Relaxed crystal structures

Ba5Ti2W2O15 (P-3m1), relaxed in r2SCAN:
{"group": "P-3m1", "cell": {"a": 5.696, "c": 11.595}, "sites": [["Ba", "1a", 0, 0, 0], ["Ba", "2d", "1/3", "2/3", 0.1994], ["Ba", "2d", "1/3", "2/3", 0.582], ["W", "2c", 0, 0, 0.3082], ["Ti", "2d", "1/3", "2/3", 0.9011], ["O", "3e", 0.5, 0, 0], ["O", "6i", 0.1594, 0.8406, 0.3866], ["O", "6i", 0.1663, 0.8337, 0.8032]]}
